Relaxed structures from a DFT study of Ta on Zr's site in HfZrO4 (P21)

They can include metastable forms and reference structures, such as a clean host or a free molecule. Learned potentials proposed many of the starting structures, and made any amorphous part.

A periodic cell (Hf16O64TaZr15, charge +1), relaxed in r2SCAN:
96
Lattice="-0.0046 0 10.5321 10.0993 0 5.2652 -0.0023 10.1551 5.266" pbc="T T T"
O 2.131 0.806 1.959
Ta 1.171 2.56 2.45
Zr 3.867 0.009 2.798
O 2.787 3.185 3.308
O 0.231 1.321 3.793
O 5.23 1.272 3.857
O 0.177 6.343 3.869
O 0.251 3.782 4.017
O 2.869 0.716 4.581
O 7.907 0.74 4.565
O 2.845 5.814 4.555
Hf 3.871 2.519 5.116
Hf 6.223 0 5.431
Hf 1.175 5.084 5.437
O 2.206 3.285 5.965
O 7.263 3.297 5.966
O 2.217 8.403 5.987
O 4.857 1.277 6.466
O 9.936 1.314 6.473
O 4.85 6.352 6.463
O 4.868 3.807 6.673
O 2.163 0.713 7.196
O 7.212 0.718 7.182
O 2.157 5.795 7.179
O 7.2 5.786 7.18
Zr 1.176 2.546 7.726
Zr 6.237 2.555 7.736
Zr 1.177 7.633 7.734
Zr 6.231 7.627 7.732
Zr 3.869 0.003 8.068
Zr 8.915 0.014 8.055
Zr 3.865 5.086 8.064
Zr 8.902 5.096 8.068
O 2.868 3.253 8.635
O 7.948 3.256 8.611
O 2.885 8.331 8.615
O 7.945 8.319 8.609
O 0.174 1.271 9.115
O 5.232 1.278 9.134
O 0.185 6.357 9.135
O 5.227 6.352 9.131
O 0.173 3.814 9.347
O 5.24 3.811 9.33
O 0.19 8.912 9.334
O 5.242 8.894 9.327
O 2.851 0.737 9.845
O 7.927 0.746 9.829
O 2.846 5.809 9.839
O 7.9 5.811 9.833
Hf 3.877 2.534 10.36
Hf 8.926 2.55 10.355
Hf 3.878 7.622 10.363
Hf 8.926 7.623 10.365
Hf 1.167 0.013 10.691
Hf 6.232 0.005 10.7
Hf 1.169 5.083 10.695
Hf 6.217 5.08 10.698
Hf 1.191 10.142 10.707
O 7.239 3.273 11.223
O 2.2 8.35 11.241
O 7.25 8.361 11.231
O 2.15 3.215 11.276
O 4.847 1.269 11.732
O 9.916 1.268 11.699
O 4.843 6.35 11.739
O 9.903 6.362 11.736
O 4.835 3.807 11.932
O 9.908 3.816 11.917
O 4.869 8.892 11.934
O 9.92 8.91 11.93
O 2.151 5.771 12.449
O 7.198 5.783 12.45
O 7.208 0.715 12.452
Zr 6.218 2.546 12.991
Zr 1.183 7.612 13.008
Zr 6.235 7.628 13.001
Zr 3.866 5.108 13.321
Zr 8.907 5.095 13.332
O 7.919 3.255 13.873
O 2.889 8.318 13.88
O 7.945 8.331 13.873
O 5.226 6.353 14.392
O 5.177 3.809 14.594
O 0.197 8.89 14.602
O 5.244 8.892 14.601
O 7.886 5.828 15.091
Hf 8.903 2.53 15.608
Hf 3.875 7.626 15.634
Hf 8.923 7.623 15.628
Hf 6.208 5.081 15.96
O 7.254 8.368 16.5
O 9.889 6.327 16.992
O 4.869 8.893 17.201
O 9.923 8.875 17.205
O 9.968 3.781 17.262
Zr 8.913 10.151 18.581

A periodic cell (Hf16O64TaZr15, charge -1, atomic moments summing to 1.6 μB), relaxed in r2SCAN:
96
Lattice="-0.0046 0 10.5321 10.0993 0 5.2652 -0.0023 10.1551 5.266" pbc="T T T"
O 2.173 0.787 1.912
Ta 1.142 2.543 2.427
Zr 3.846 0.013 2.796
O 2.88 3.229 3.35
O 0.231 1.261 3.908
O 5.242 1.258 3.863
O 0.185 6.354 3.856
O 0.193 3.812 4.057
O 2.877 0.705 4.587
O 7.898 0.731 4.568
O 2.834 5.837 4.564
Hf 3.85 2.53 5.071
Hf 1.165 0.016 5.435
Hf 6.216 0.002 5.442
Hf 1.163 5.073 5.417
O 2.194 3.277 5.974
O 7.229 3.268 5.954
O 2.217 8.391 5.982
O 4.848 1.277 6.47
O 9.869 1.25 6.484
O 4.853 6.354 6.46
O 4.86 3.817 6.666
O 2.151 0.717 7.195
O 7.197 0.706 7.198
O 2.154 5.789 7.178
O 7.209 5.783 7.181
Zr 6.224 2.546 7.728
Zr 1.178 2.557 7.735
Zr 1.178 7.621 7.735
Zr 6.235 7.621 7.736
Zr 3.865 0.019 8.065
Zr 8.941 0.034 8.073
Zr 3.859 5.085 8.061
Zr 8.935 5.065 8.055
O 2.89 3.249 8.611
O 7.927 3.251 8.611
O 2.897 8.315 8.601
O 7.947 8.326 8.605
O 0.182 1.277 9.144
O 5.233 1.27 9.134
O 0.175 6.347 9.127
O 5.229 6.341 9.118
O 0.196 3.817 9.315
O 5.238 3.811 9.332
O 0.193 8.881 9.339
O 5.248 8.878 9.339
O 7.902 0.748 9.834
O 2.845 0.752 9.831
O 2.837 5.829 9.819
O 7.894 5.83 9.821
Hf 8.939 2.541 10.347
Hf 3.865 2.548 10.38
Hf 3.871 7.615 10.366
Hf 8.924 7.622 10.361
Hf 1.171 0.023 10.72
Hf 6.225 0.003 10.704
Hf 1.175 5.068 10.724
Hf 6.226 5.077 10.695
O 2.214 3.325 11.233
O 7.261 3.28 11.233
O 2.201 8.372 11.229
O 7.249 8.354 11.232
O 4.857 1.274 11.729
O 4.863 6.348 11.716
O 9.902 6.352 11.723
O 9.89 1.281 11.753
O 4.882 3.812 11.931
O 9.914 3.818 11.925
O 4.867 8.888 11.945
O 9.921 8.883 11.94
O 2.18 5.853 12.435
O 7.204 0.704 12.456
O 7.21 5.785 12.451
Zr 6.228 2.544 13
Zr 1.186 7.64 12.996
Zr 6.229 7.616 13.002
Zr 8.915 0.014 13.337
Zr 3.825 5.045 13.329
Zr 8.915 5.084 13.328
O 7.941 3.244 13.876
O 2.888 8.346 13.885
O 7.939 8.327 13.874
O 5.219 6.335 14.389
O 5.238 3.799 14.593
O 0.193 8.9 14.609
O 5.245 8.886 14.602
O 7.89 5.818 15.092
Hf 8.923 2.543 15.631
Hf 3.871 7.621 15.624
Hf 8.921 7.614 15.623
Hf 6.211 5.073 15.965
O 7.251 8.358 16.497
O 9.905 6.355 17
O 9.854 3.798 17.141
O 4.872 8.887 17.203
O 9.913 8.896 17.203

A periodic cell (Hf16O64TaZr15, atomic moments summing to 0.8 μB), relaxed in r2SCAN:
96
Lattice="-0.0046 0 10.5321 10.0993 0 5.2652 -0.0023 10.1551 5.266" pbc="T T T"
O 2.134 0.773 1.953
Ta 1.173 2.533 2.44
Zr 3.861 0.01 2.798
O 2.835 3.257 3.356
O 0.249 1.258 3.861
O 5.236 1.266 3.855
O 0.176 6.346 3.858
O 0.238 3.794 4.036
O 2.878 0.712 4.584
O 7.905 0.743 4.569
O 2.837 5.847 4.563
Hf 3.86 2.53 5.087
Hf 6.224 0.002 5.439
Hf 1.176 5.075 5.424
O 2.21 3.284 5.984
O 7.263 3.295 5.968
O 2.219 8.399 5.987
O 4.858 1.28 6.467
O 9.898 1.275 6.482
O 4.854 6.355 6.463
O 4.871 3.813 6.669
O 2.16 0.715 7.196
O 7.207 0.714 7.191
O 2.159 5.792 7.183
O 7.209 5.793 7.18
Zr 1.181 2.549 7.732
Zr 6.233 2.55 7.734
Zr 1.181 7.626 7.734
Zr 6.236 7.627 7.735
Zr 3.869 0.013 8.067
Zr 8.931 0.024 8.066
Zr 3.864 5.085 8.062
Zr 8.918 5.077 8.055
O 2.881 3.251 8.629
O 7.947 3.252 8.607
O 2.893 8.323 8.611
O 7.947 8.327 8.608
O 0.181 1.271 9.131
O 5.232 1.275 9.134
O 0.183 6.346 9.126
O 5.233 6.347 9.124
O 0.183 3.814 9.33
O 5.243 3.809 9.331
O 0.193 8.885 9.338
O 5.245 8.89 9.333
O 2.851 0.741 9.847
O 7.915 0.75 9.827
O 2.854 5.81 9.834
O 7.901 5.814 9.825
Hf 8.947 2.545 10.343
Hf 3.871 2.543 10.373
Hf 3.88 7.617 10.366
Hf 8.924 7.618 10.362
Hf 1.167 0.013 10.703
Hf 6.232 0.005 10.701
Hf 1.172 5.077 10.703
Hf 6.224 5.075 10.697
Hf 1.179 10.153 10.703
O 7.26 3.27 11.225
O 2.204 8.35 11.238
O 7.248 8.355 11.23
O 2.183 3.268 11.262
O 4.852 1.271 11.732
O 9.906 1.273 11.727
O 4.856 6.35 11.728
O 9.909 6.354 11.726
O 4.867 3.809 11.928
O 9.915 3.813 11.92
O 4.87 8.891 11.941
O 9.92 8.891 11.934
O 2.156 5.797 12.449
O 7.207 5.781 12.449
O 7.208 0.708 12.454
Zr 6.231 2.546 12.993
Zr 1.186 7.622 13.005
Zr 6.234 7.62 13.002
Zr 8.918 0.005 13.325
Zr 3.845 5.071 13.327
Zr 8.914 5.086 13.327
O 7.936 3.247 13.877
O 2.888 8.338 13.882
O 7.943 8.329 13.871
O 5.225 6.342 14.395
O 5.22 3.803 14.595
O 0.196 8.891 14.607
O 5.246 8.89 14.602
O 7.89 5.823 15.088
Hf 8.92 2.537 15.626
Hf 3.874 7.627 15.63
Hf 8.924 7.616 15.625
Hf 6.212 5.08 15.964
O 7.256 8.366 16.498
O 9.896 6.341 16.99
O 9.955 3.801 17.212
O 4.874 8.892 17.205
O 9.923 8.884 17.207

A periodic cell (Hf32O128TaZr31, charge +1), relaxed in r2SCAN:
192
Lattice="10.1016 -10.1551 -0.0009 -10.1016 -10.1551 0.0009 -10.097 0 -10.5312" pbc="T T T"
Hf -13.98 -15.22 -10.362
Hf -8.926 -15.225 -10.362
Hf -13.975 -10.152 -10.361
Hf -8.926 -10.153 -10.362
Hf -19.031 -10.142 -10.371
Hf -3.878 -10.149 -10.361
Hf -13.977 -5.074 -10.364
Hf -8.928 -5.071 -10.364
O -7.944 -17.091 -9.785
O -7.901 -11.959 -9.829
O -12.949 -11.95 -9.832
O -2.842 -11.946 -9.829
O -12.96 -6.876 -9.835
O -7.898 -6.868 -9.831
O -2.822 -6.854 -9.822
O -7.884 -1.751 -9.812
O -10.302 -13.981 -9.335
O -5.249 -13.958 -9.324
O -15.352 -8.882 -9.33
O -10.296 -8.88 -9.337
O -5.239 -8.874 -9.329
O -0.16 -8.839 -9.322
O -10.296 -3.789 -9.332
O -5.245 -3.795 -9.333
O -10.219 -16.529 -9.057
O -5.263 -16.503 -9.129
O -15.332 -11.414 -9.122
O -10.281 -11.429 -9.127
O -5.226 -11.418 -9.13
O -0.175 -11.397 -9.133
O -10.287 -6.337 -9.13
O -5.224 -6.338 -9.128
O -7.966 -19.501 -8.573
O -12.993 -14.519 -8.607
O -7.941 -14.534 -8.613
O -2.897 -14.526 -8.611
O -12.996 -9.444 -8.608
O -7.942 -9.448 -8.609
O -2.879 -9.434 -8.615
O -7.943 -4.356 -8.612
Ta -8.923 -17.754 -8.081
Zr -13.968 -12.678 -8.063
Zr -8.916 -12.686 -8.063
Zr -3.859 -12.679 -8.064
Zr -13.972 -7.607 -8.068
Zr -8.918 -7.604 -8.066
Zr -3.865 -7.597 -8.063
Zr -8.919 -2.521 -8.062
Zr -11.296 -15.213 -7.724
Zr -6.227 -15.201 -7.747
Zr -16.334 -10.141 -7.731
Zr -11.284 -10.147 -7.735
Zr -6.231 -10.144 -7.733
Zr -1.183 -10.142 -7.743
Zr -11.287 -5.061 -7.73
Zr -6.235 -5.063 -7.734
O -7.313 -17.12 -7.228
O -12.254 -11.991 -7.187
O -7.203 -11.993 -7.193
O -2.149 -11.976 -7.193
O -12.273 -6.9 -7.185
O -7.207 -6.906 -7.187
O -2.147 -6.898 -7.185
O -7.214 -1.814 -7.186
O -9.918 -13.969 -6.668
O -4.869 -13.961 -6.678
O -14.977 -8.881 -6.674
O -9.921 -8.88 -6.671
O -4.857 -8.881 -6.671
O 0.231 -8.833 -6.745
O -9.921 -3.793 -6.666
O -4.868 -3.8 -6.667
O -9.849 -16.528 -6.513
O -4.92 -16.502 -6.476
O -14.959 -11.411 -6.469
O -9.9 -11.421 -6.467
O -4.849 -11.418 -6.465
O 0.194 -11.395 -6.464
O -9.91 -6.337 -6.463
O -4.853 -6.341 -6.465
O -7.248 -14.505 -5.982
O -2.209 -14.484 -5.966
O -12.304 -9.414 -5.968
O -7.247 -9.414 -5.967
O -2.168 -9.408 -5.97
O 2.866 -9.433 -5.953
O -7.254 -4.33 -5.965
O -2.193 -4.344 -5.965
Hf -6.229 -17.789 -5.42
Hf -11.27 -12.689 -5.434
Hf -6.22 -12.69 -5.438
Hf -1.171 -12.686 -5.433
Hf -11.278 -7.612 -5.436
Hf -6.222 -7.614 -5.435
Hf -1.169 -7.607 -5.444
Hf -6.221 -2.533 -5.435
Hf -8.921 -15.229 -5.099
Hf -3.886 -15.236 -5.102
Hf -13.975 -10.155 -5.095
Hf -8.925 -10.151 -5.098
Hf 1.193 -10.166 -5.088
Hf -3.867 -10.148 -5.099
Hf -8.929 -5.073 -5.091
Hf -3.879 -5.075 -5.095
O -2.861 -17.033 -4.575
O -7.895 -11.953 -4.568
O 2.202 -11.954 -4.56
O -2.845 -11.946 -4.566
O -7.897 -6.874 -4.558
O -2.841 -6.878 -4.571
O 2.207 -6.875 -4.578
O -2.847 -1.797 -4.567
O -5.247 -13.96 -4.072
O -0.199 -13.956 -4.063
O -10.296 -8.879 -4.069
O -5.241 -8.881 -4.068
O -0.182 -8.881 -4.098
O 4.851 -8.876 -4.07
O -5.249 -3.804 -4.066
O -0.191 -3.802 -4.07
O -5.238 -16.502 -3.863
O -0.184 -16.498 -3.855
O -10.28 -11.419 -3.864
O -5.228 -11.418 -3.866
O -0.175 -11.421 -3.859
O 4.871 -11.419 -3.862
O -5.231 -6.343 -3.858
O -0.182 -6.339 -3.889
O -7.944 -14.526 -3.355
O -2.896 -19.602 -3.342
O -2.9 -14.531 -3.348
O 2.155 -14.529 -3.335
O -7.944 -9.445 -3.34
O -2.888 -9.444 -3.349
O 2.162 -9.447 -3.341
O -2.896 -4.37 -3.345
Zr -3.873 -17.76 -2.799
Zr -8.915 -12.684 -2.801
Zr -3.867 -12.685 -2.801
Zr 1.183 -12.688 -2.791
Zr -8.921 -7.607 -2.798
Zr -3.865 -7.607 -2.799
Zr 1.181 -7.606 -2.805
Zr -3.869 -2.53 -2.798
Zr -6.236 -15.221 -2.467
Zr -1.189 -15.22 -2.466
Zr -11.285 -10.148 -2.476
Zr -6.233 -10.148 -2.471
Zr -1.182 -10.147 -2.472
Zr 3.869 -10.149 -2.462
Zr -6.236 -5.07 -2.465
Zr -1.184 -5.065 -2.473
O -2.16 -17.068 -1.927
O -7.21 -11.982 -1.921
O -2.156 -11.988 -1.924
O 2.895 -11.991 -1.918
O -7.227 -6.903 -1.891
O -2.156 -6.906 -1.928
O 2.89 -6.909 -1.928
O -2.156 -1.83 -1.927
O -4.874 -13.956 -1.404
O 0.185 -13.964 -1.396
O -9.923 -8.883 -1.404
O -4.879 -8.876 -1.399
O 0.179 -8.88 -1.414
O 5.234 -8.882 -1.403
O -4.876 -3.804 -1.401
O 0.178 -3.8 -1.407
O -4.855 -16.494 -1.197
O 0.181 -16.498 -1.17
O -9.901 -11.413 -1.197
O -4.856 -11.417 -1.2
O 0.193 -11.42 -1.198
O 5.246 -11.42 -1.196
O -4.859 -6.345 -1.196
O 0.194 -6.339 -1.208
O -2.206 -14.489 -0.703
O 2.847 -14.505 -0.685
O -7.253 -9.416 -0.686
O -2.205 -9.413 -0.705
O 2.849 -9.415 -0.698
O 7.908 -9.41 -0.695
O -2.206 -4.333 -0.704
O 2.843 -4.324 -0.704
Hf -1.19 -17.777 -0.185
Hf -6.226 -12.681 -0.168
Hf -1.178 -12.691 -0.171
Hf 3.875 -12.689 -0.167
Hf -6.222 -7.621 -0.169
Hf -1.177 -7.612 -0.174
Hf 3.874 -7.612 -0.17
Hf -1.176 -2.531 -0.176

A periodic cell (Hf32O128TaZr31, charge -1, atomic moments summing to 1.6 μB), relaxed in r2SCAN:
192
Lattice="10.1016 -10.1551 -0.0009 -10.1016 -10.1551 0.0009 -10.097 0 -10.5312" pbc="T T T"
Hf -13.972 -15.231 -10.357
Hf -3.872 -10.152 -10.354
Hf -19.027 -10.136 -10.353
Hf -13.976 -10.149 -10.36
Hf -8.925 -10.141 -10.362
Hf -13.975 -5.07 -10.361
Hf -8.924 -5.071 -10.361
Hf -8.917 -15.239 -10.341
O -7.872 -16.977 -9.833
O -12.945 -11.951 -9.833
O -2.849 -11.957 -9.835
O -7.892 -11.924 -9.838
O -12.94 -6.871 -9.83
O -7.897 -6.871 -9.832
O -2.868 -6.887 -9.846
O -7.888 -1.778 -9.825
O -10.287 -13.95 -9.326
O -5.233 -13.956 -9.345
O -15.34 -8.876 -9.337
O -10.295 -8.871 -9.329
O -5.251 -8.88 -9.334
O -0.233 -8.907 -9.318
O -10.294 -3.802 -9.335
O -5.242 -3.801 -9.333
O -10.34 -16.509 -9.192
O -5.211 -16.494 -9.131
O -15.327 -11.42 -9.129
O -10.282 -11.41 -9.131
O -5.23 -11.42 -9.12
O -0.176 -11.425 -9.127
O -10.277 -6.338 -9.127
O -5.237 -6.34 -9.128
O -7.933 -19.547 -8.627
O -12.986 -14.528 -8.61
O -7.914 -14.451 -8.63
O -2.884 -14.523 -8.61
O -2.903 -9.451 -8.6
O -12.988 -9.446 -8.61
O -7.943 -9.439 -8.606
O -7.941 -4.367 -8.611
Ta -8.954 -17.773 -8.11
Zr -13.961 -12.686 -8.065
Zr -8.911 -12.667 -8.068
Zr -3.866 -12.69 -8.06
Zr -13.969 -7.606 -8.062
Zr -8.915 -7.601 -8.063
Zr -3.863 -7.609 -8.069
Zr -8.918 -2.526 -8.065
Zr -6.269 -15.259 -7.732
Zr -11.257 -15.241 -7.736
Zr -16.35 -10.138 -7.736
Zr -11.282 -10.14 -7.73
Zr -6.232 -10.138 -7.731
Zr -1.16 -10.119 -7.724
Zr -11.284 -5.068 -7.733
Zr -6.231 -5.064 -7.733
O -7.214 -17.073 -7.176
O -12.254 -11.979 -7.191
O -7.207 -11.964 -7.181
O -2.156 -11.983 -7.19
O -12.252 -6.909 -7.189
O -7.207 -6.904 -7.189
O -2.167 -6.905 -7.187
O -7.204 -1.836 -7.194
O -4.876 -13.967 -6.672
O -9.91 -13.949 -6.672
O -14.964 -8.888 -6.673
O -9.917 -8.876 -6.667
O -4.87 -8.879 -6.665
O -9.921 -3.805 -6.671
O -4.866 -3.805 -6.673
O 0.227 -8.89 -6.622
O -9.909 -16.492 -6.465
O -4.845 -16.505 -6.465
O -14.946 -11.424 -6.463
O -9.905 -11.409 -6.46
O -4.851 -11.418 -6.463
O 0.199 -11.427 -6.463
O -9.902 -6.339 -6.466
O -4.856 -6.339 -6.465
O -7.261 -14.477 -5.961
O -2.204 -14.49 -5.97
O -12.302 -9.409 -5.964
O -7.254 -9.404 -5.963
O -2.201 -9.403 -5.963
O -7.252 -4.334 -5.969
O -2.2 -4.327 -5.968
O 2.876 -9.444 -5.949
Hf -6.244 -17.77 -5.456
Hf -11.273 -12.689 -5.439
Hf -6.223 -12.689 -5.441
Hf -1.175 -12.688 -5.441
Hf -11.273 -7.609 -5.434
Hf -6.222 -7.608 -5.435
Hf -1.157 -7.609 -5.446
Hf -6.221 -2.531 -5.439
Hf -8.933 -15.231 -5.106
Hf -3.885 -15.229 -5.101
Hf -13.983 -10.148 -5.097
Hf -8.927 -10.146 -5.091
Hf -3.874 -10.148 -5.095
Hf 1.169 -10.143 -5.096
Hf -8.928 -5.069 -5.098
Hf -3.869 -5.074 -5.1
O -2.847 -17.027 -4.568
O 2.205 -11.96 -4.566
O -7.897 -11.944 -4.562
O -2.848 -11.948 -4.566
O -7.899 -6.868 -4.567
O -2.843 -6.871 -4.564
O 2.195 -6.874 -4.555
O -2.847 -1.794 -4.566
O -5.247 -13.952 -4.068
O -0.196 -13.954 -4.071
O -10.297 -8.874 -4.062
O -5.246 -8.875 -4.067
O 4.86 -8.877 -4.062
O -5.242 -3.798 -4.071
O -0.196 -3.796 -4.067
O -0.204 -8.874 -4.047
O -5.231 -16.489 -3.861
O -0.182 -16.492 -3.87
O -10.28 -11.415 -3.859
O -5.23 -11.416 -3.86
O -0.184 -11.416 -3.863
O 4.871 -11.416 -3.862
O -5.23 -6.34 -3.865
O -0.183 -6.335 -3.861
O -2.892 -19.6 -3.344
O -7.944 -14.52 -3.338
O -2.895 -14.522 -3.346
O 2.157 -14.523 -3.349
O -7.943 -9.443 -3.34
O -2.898 -9.449 -3.338
O 2.155 -9.442 -3.337
O -2.892 -4.366 -3.344
Zr -3.87 -17.757 -2.802
Zr -8.915 -12.679 -2.798
Zr -3.866 -12.682 -2.799
Zr 1.184 -12.68 -2.801
Zr -8.916 -7.597 -2.797
Zr -3.866 -7.601 -2.8
Zr 1.182 -7.6 -2.799
Zr -3.867 -2.524 -2.799
Zr -6.234 -15.218 -2.468
Zr -1.181 -15.218 -2.469
Zr -11.286 -10.141 -2.463
Zr -6.232 -10.138 -2.465
Zr -1.183 -10.141 -2.465
Zr 3.869 -10.139 -2.467
Zr -6.233 -5.061 -2.468
Zr -1.183 -5.061 -2.467
O -2.157 -17.059 -1.927
O -7.206 -11.981 -1.92
O -2.157 -11.985 -1.924
O 2.893 -11.98 -1.928
O -7.202 -6.904 -1.931
O -2.156 -6.904 -1.923
O 2.893 -6.901 -1.919
O -2.155 -1.829 -1.925
O -4.869 -13.954 -1.404
O 0.177 -13.951 -1.407
O -9.918 -8.875 -1.397
O -4.865 -8.879 -1.407
O 0.181 -8.876 -1.398
O 5.233 -8.876 -1.403
O -4.867 -3.8 -1.409
O 0.183 -3.798 -1.404
O -4.857 -16.491 -1.201
O 0.205 -16.49 -1.223
O -9.905 -11.412 -1.196
O -4.855 -11.415 -1.198
O 0.197 -11.413 -1.199
O 5.246 -11.416 -1.197
O -4.853 -6.334 -1.202
O 0.195 -6.335 -1.199
O -2.202 -14.489 -0.702
O 2.845 -14.477 -0.718
O -7.256 -9.402 -0.706
O -2.202 -9.408 -0.699
O 2.847 -9.403 -0.701
O 7.896 -9.42 -0.704
O -2.199 -4.331 -0.701
O 2.846 -4.328 -0.698
Hf -1.169 -17.762 -0.173
Hf -6.222 -12.685 -0.167
Hf -1.17 -12.691 -0.17
Hf 3.874 -12.692 -0.167
Hf -6.228 -7.603 -0.159
Hf -1.174 -7.608 -0.17
Hf 3.879 -7.608 -0.171
Hf -1.172 -2.529 -0.168

A periodic cell (Hf32O128TaZr31, atomic moments summing to 0.8 μB), relaxed in r2SCAN:
192
Lattice="10.1016 -10.1551 -0.0009 -10.1016 -10.1551 0.0009 -10.097 0 -10.5312" pbc="T T T"
Hf -13.976 -15.224 -10.361
Hf -8.924 -15.226 -10.361
Hf -8.924 -10.15 -10.362
Hf -3.872 -10.151 -10.358
Hf -19.036 -10.145 -10.365
Hf -13.976 -10.15 -10.36
Hf -13.977 -5.072 -10.362
Hf -8.925 -5.072 -10.362
O -7.906 -17.034 -9.802
O -2.847 -11.953 -9.834
O -12.947 -11.95 -9.833
O -7.896 -11.948 -9.833
O -12.947 -6.874 -9.834
O -7.895 -6.87 -9.83
O -2.832 -6.863 -9.829
O -7.887 -1.765 -9.819
O -10.299 -13.965 -9.337
O -5.242 -13.956 -9.335
O -15.352 -8.88 -9.33
O -10.294 -8.878 -9.333
O -5.242 -8.877 -9.331
O -0.206 -8.879 -9.318
O -10.294 -3.798 -9.334
O -5.243 -3.798 -9.334
O -10.238 -16.507 -9.114
O -5.231 -16.498 -9.134
O -15.329 -11.417 -9.124
O -10.281 -11.421 -9.129
O -5.228 -11.418 -9.126
O -0.178 -11.415 -9.131
O -10.28 -6.34 -9.129
O -5.225 -6.34 -9.128
O -7.974 -19.543 -8.583
O -12.989 -14.523 -8.608
O -7.94 -14.507 -8.616
O -2.89 -14.525 -8.611
O -12.992 -9.445 -8.61
O -7.941 -9.445 -8.608
O -2.892 -9.443 -8.606
O -7.941 -4.363 -8.611
Ta -8.925 -17.783 -8.098
Zr -13.964 -12.683 -8.064
Zr -8.915 -12.681 -8.065
Zr -3.864 -12.686 -8.061
Zr -13.969 -7.605 -8.067
Zr -8.915 -7.604 -8.064
Zr -3.862 -7.605 -8.065
Zr -8.92 -2.526 -8.063
Zr -11.279 -15.231 -7.734
Zr -6.252 -15.233 -7.734
Zr -16.338 -10.144 -7.731
Zr -11.283 -10.144 -7.733
Zr -6.231 -10.142 -7.732
Zr -1.17 -10.131 -7.73
Zr -11.284 -5.067 -7.733
Zr -6.231 -5.065 -7.734
O -7.264 -17.051 -7.182
O -12.255 -11.985 -7.189
O -7.207 -11.977 -7.188
O -2.154 -11.981 -7.191
O -12.26 -6.907 -7.188
O -7.205 -6.907 -7.188
O -2.152 -6.904 -7.189
O -7.208 -1.825 -7.19
O -9.92 -13.962 -6.674
O -4.871 -13.964 -6.671
O -14.971 -8.884 -6.679
O -9.919 -8.881 -6.669
O -4.863 -8.88 -6.668
O 0.241 -8.891 -6.671
O -9.92 -3.805 -6.67
O -4.866 -3.803 -6.671
O -9.87 -16.515 -6.493
O -4.873 -16.503 -6.471
O -14.955 -11.416 -6.468
O -9.902 -11.418 -6.463
O -4.851 -11.417 -6.464
O 0.194 -11.424 -6.463
O -9.904 -6.341 -6.464
O -4.852 -6.341 -6.465
O -7.257 -14.474 -5.965
O -2.205 -14.49 -5.969
O -12.303 -9.411 -5.966
O -7.25 -9.409 -5.964
O -2.186 -9.405 -5.967
O 2.871 -9.436 -5.957
O -7.251 -4.334 -5.967
O -2.195 -4.338 -5.967
Hf -1.155 -7.609 -5.451
Hf -6.241 -17.772 -5.447
Hf -11.272 -12.691 -5.437
Hf -6.221 -12.686 -5.438
Hf -1.175 -12.691 -5.438
Hf -11.275 -7.612 -5.435
Hf -6.221 -7.612 -5.435
Hf -6.221 -2.535 -5.437
Hf -8.924 -15.234 -5.106
Hf -3.884 -15.231 -5.1
Hf -8.926 -10.15 -5.094
Hf 1.178 -10.155 -5.096
Hf -13.981 -10.149 -5.095
Hf -3.87 -10.148 -5.097
Hf -8.927 -5.073 -5.095
Hf -3.871 -5.077 -5.098
O -2.851 -17.028 -4.57
O 2.204 -11.96 -4.566
O -7.895 -11.945 -4.563
O -2.847 -11.948 -4.567
O -7.896 -6.873 -4.561
O -2.837 -6.878 -4.57
O 2.204 -6.874 -4.557
O -2.847 -1.795 -4.568
O -5.247 -13.954 -4.069
O -0.196 -13.957 -4.068
O -10.296 -8.877 -4.064
O -5.243 -8.879 -4.067
O -0.195 -8.878 -4.072
O 4.855 -8.874 -4.069
O -5.244 -3.802 -4.069
O -0.191 -3.801 -4.071
O -5.234 -16.494 -3.864
O -0.181 -16.497 -3.862
O -10.281 -11.418 -3.861
O -5.229 -11.415 -3.86
O -0.18 -11.419 -3.862
O 4.871 -11.418 -3.864
O -5.227 -6.343 -3.861
O -0.181 -6.339 -3.876
O -2.894 -19.601 -3.343
O -7.943 -14.524 -3.345
O -2.897 -14.525 -3.346
O 2.157 -14.528 -3.342
O -7.944 -9.443 -3.337
O -2.893 -9.449 -3.343
O 2.158 -9.446 -3.341
O -2.891 -4.369 -3.345
Zr -3.872 -17.758 -2.802
Zr -8.915 -12.684 -2.801
Zr -3.867 -12.683 -2.8
Zr 1.185 -12.684 -2.799
Zr -8.918 -7.602 -2.797
Zr -3.862 -7.606 -2.801
Zr 1.183 -7.604 -2.802
Zr -3.867 -2.527 -2.8
Zr -6.236 -15.22 -2.468
Zr -1.186 -15.22 -2.469
Zr -11.286 -10.144 -2.469
Zr -6.233 -10.142 -2.465
Zr -1.181 -10.144 -2.47
Zr 3.869 -10.143 -2.467
Zr -6.232 -5.067 -2.467
Zr -1.182 -5.065 -2.472
O -2.158 -17.066 -1.924
O -7.209 -11.981 -1.92
O -2.157 -11.986 -1.925
O 2.895 -11.987 -1.924
O -7.215 -6.904 -1.908
O -2.154 -6.907 -1.926
O 2.893 -6.905 -1.921
O -2.156 -1.828 -1.926
O -4.872 -13.954 -1.404
O 0.181 -13.957 -1.405
O -9.92 -8.879 -1.398
O -4.872 -8.877 -1.401
O 0.181 -8.88 -1.405
O 5.234 -8.879 -1.404
O -4.868 -3.802 -1.407
O 0.181 -3.801 -1.406
O -4.854 -16.493 -1.198
O 0.191 -16.494 -1.196
O -9.905 -11.414 -1.197
O -4.856 -11.416 -1.198
O 0.196 -11.417 -1.2
O 5.248 -11.417 -1.198
O -4.855 -6.341 -1.2
O 0.196 -6.338 -1.203
O -2.204 -14.488 -0.704
O 2.854 -14.496 -0.699
O -7.255 -9.411 -0.685
O -2.204 -9.411 -0.702
O 2.849 -9.411 -0.7
O 7.904 -9.41 -0.698
O -2.202 -4.334 -0.703
O 2.845 -4.326 -0.7
Hf -1.175 -17.767 -0.175
Hf -6.225 -12.684 -0.168
Hf -1.175 -12.69 -0.172
Hf 3.879 -12.69 -0.169
Hf -6.225 -7.609 -0.163
Hf -1.173 -7.612 -0.172
Hf 3.878 -7.611 -0.171
Hf -1.176 -2.534 -0.172
